Relaxed structures from a DFT study of the gas-phase reaction Hf(CH3O)(MeCp)2(CH3) + SiH3NHSiH3 → Hf(N(SiH3)2)(CH3O)(MeCp)(CH3) + MeCpH; second reactant: a molecular model of an imide bridge, surface modeled: silicon nitride, MeCpH: 1-methylcyclopentadiene

They can include metastable forms and fragments. Learned potentials proposed many of the starting structures.

A free molecule (8 C, 19 H, 1 Hf, 1 N, 1 O and 2 Si atoms, singlet), relaxed in ωB97X-D3(BJ):
32
pbc="F F F"
Hf -0.545 0.093 -0.539
C -1.92 -0.853 -2.029
H -2.832 -0.253 -2.196
H -1.395 -0.92 -3
H -2.242 -1.873 -1.758
C 0.938 -0.132 2.646
H 1.373 -1.111 2.402
H 1.653 0.645 2.335
H 0.83 -0.07 3.74
C -0.395 0.052 1.974
C -0.991 1.289 1.608
H -0.537 2.272 1.738
C -2.264 1.025 1.035
H -2.956 1.769 0.638
C -2.459 -0.377 1.035
H -3.33 -0.905 0.65
C -1.306 -0.975 1.609
H -1.14 -2.044 1.749
C 0.297 3.093 -1.532
H -0.208 3.72 -0.776
H -0.009 3.442 -2.533
H 1.387 3.237 -1.432
O -0.034 1.746 -1.365
Si 2.676 -0.099 -0.881
H 3.843 -0.9 -0.411
H 2.645 1.163 -0.087
H 2.917 0.275 -2.301
N 1.222 -0.982 -0.662
Si 1.213 -2.68 -0.464
H 1.961 -3.379 -1.545
H -0.197 -3.16 -0.486
H 1.807 -3.106 0.838

The reactants' complex (14 C, 27 H, 1 Hf, 1 N, 1 O and 2 Si atoms, singlet), relaxed in ωB97X-D3(BJ):
46
pbc="F F F"
Hf 0.859 0.589 0.521
C 1.035 -1.592 1.108
H 1.748 -1.766 1.934
H 1.377 -2.209 0.259
H 0.064 -1.998 1.437
C 2.467 -0.663 -2.348
H 1.969 -0.177 -3.198
H 1.845 -1.516 -2.035
H 3.43 -1.063 -2.704
C 2.68 0.308 -1.219
C 2.325 1.683 -1.2
H 1.841 2.223 -2.015
C 2.688 2.227 0.057
H 2.552 3.262 0.37
C 3.271 1.188 0.826
H 3.664 1.277 1.839
C 3.266 0.01 0.038
H 3.644 -0.964 0.344
C -2.345 2.119 0.524
H -2.021 2.793 -0.282
H -3.148 2.621 1.087
H -2.771 1.219 0.059
C -1.204 1.772 1.435
C -1.051 0.579 2.177
H -1.736 -0.269 2.16
C 0.146 0.671 2.944
H 0.532 -0.095 3.616
C 0.745 1.915 2.664
H 1.673 2.293 3.091
C -0.069 2.584 1.704
H 0.109 3.576 1.287
C -0.78 0.465 -2.312
H -1.811 0.858 -2.377
H -0.758 -0.513 -2.824
H -0.119 1.156 -2.867
O -0.382 0.335 -0.981
Si -3.83 -1.675 -0.119
H -4.411 -0.629 -1.009
H -4.583 -2.943 -0.296
H -4.03 -1.197 1.279
N -2.184 -1.98 -0.484
H -1.55 -1.183 -0.468
Si -1.45 -3.48 -0.896
H -0.973 -4.266 0.275
H -2.439 -4.321 -1.622
H -0.28 -3.222 -1.779
